Relaxed surfaces of BiTe2Cu (P3m1)

Miller indices refer to the conventional cell with roughly a = 4.3 Å, c = 7.0 Å. A slab's termination, or an adsorbate's site, needn't be the most stable one. Unless it was free, the lattice is the bulk crystal's, which may come from another functional.

A (0001) slab (2 Bi, 2 Cu and 4 Te atoms), relaxed in r2SCAN with the first 4 atoms held:
8
Lattice="4.3888 0 0 -2.1944 3.8008 0 0 0 26.0703" pbc="T T F"
Te 0 2.534 11.056
Cu 2.194 1.267 11.734
Te 2.194 1.267 14.336
Bi 0 0 16.051
Te 2.194 1.267 7.196
Bi 0 0 8.882
Cu 2.194 1.267 18.008
Te 0 2.534 18.381

A (11-20) slab (7 Bi, 7 Cu and 14 Te atoms), relaxed in r2SCAN:
28
Lattice="7.1061 0 0 0 7.6016 0 0 0 27.6264" pbc="T T F"
Te 5.393 6.386 7.046
Te 1.999 1.156 7.16
Bi 7.009 3.999 7.504
Cu 3.106 6.681 8.067
Bi 0.049 0.11 9.107
Cu 2.674 2.319 9.33
Te 5.297 2.528 9.377
Te 1.976 4.903 9.503
Te 5.22 6.312 11.526
Te 1.949 1.226 11.618
Bi 6.872 3.799 11.717
Cu 2.673 6.354 11.722
Cu 2.564 2.472 13.813
Te 5.154 2.464 13.813
Te 1.872 5.009 13.813
Bi 6.8 7.494 13.813
Bi 6.872 3.799 15.909
Cu 2.673 6.354 15.904
Te 1.949 1.226 16.008
Te 5.22 6.312 16.1
Te 1.976 4.903 18.123
Te 5.297 2.528 18.25
Cu 2.674 2.319 18.297
Bi 0.049 0.11 18.519
Cu 3.106 6.681 19.56
Bi 7.009 3.999 20.122
Te 1.999 1.156 20.467
Te 5.393 6.386 20.581

A (01-13) slab (7 Bi, 7 Cu and 14 Te atoms), relaxed in r2SCAN with the first 9 atoms held:
28
Lattice="4.3888 0 0 -2.1944 13.4355 0 0 0 28.4285" pbc="T T F"
Bi 0 6.397 12.372
Te 2.194 4.414 13.157
Te 0 11.814 13.261
Cu 2.194 13.248 13.355
Bi 2.194 9.622 14.382
Te 0 7.64 15.168
Te 0 1.604 15.271
Cu 2.194 3.038 15.366
Bi 0 12.848 16.392
Te 2.196 2.174 7.224
Cu 0.001 3.302 7.971
Bi 2.194 13.193 8.529
Te 0.001 5.605 9.049
Te -0.001 11.233 8.954
Cu 2.196 6.45 10.014
Bi 2.196 3.178 10.103
Te 0.001 1.192 11.131
Cu 0 10.115 11.246
Te 2.194 8.686 11.276
Te 2.194 10.87 17.191
Te 2.195 4.884 17.307
Cu 0 6.462 17.529
Bi 0 2.514 18.412
Cu 2.195 8.669 18.464
Te 2.195 0.601 19.2
Te 0.001 8.067 19.549
Bi 2.196 5.651 20.189
Te 0.001 3.786 21.165

A (01-12) slab (6 Bi, 6 Cu and 12 Te atoms), relaxed in r2SCAN with the first 8 atoms held:
24
Lattice="4.3888 0 0 0 10.4058 0 0 0 28.5024" pbc="T T F"
Te 2.194 7.85 12.421
Cu 0 9.238 12.791
Bi 0 5.483 13.098
Te 2.194 3.386 13.486
Te 0 0.22 15.017
Cu 2.194 1.609 15.386
Bi 2.194 8.259 15.693
Te 0 6.162 16.081
Te 2.194 2.366 7.25
Bi 0 10.16 8.048
Te 2.194 8.147 8.055
Cu 0 3.33 8.155
Te 0 5.216 9.892
Cu 2.194 6.631 10.093
Bi 2.194 2.76 10.286
Te 0 0.613 10.879
Te 2.194 3.051 17.675
Bi 0 0.559 18.242
Cu 0 4.613 18.189
Te 2.194 8.903 18.697
Cu 2.194 6.426 19.418
Te 0 5.762 20.485
Bi 2.194 3.247 20.662
Te 0 1.229 21.218
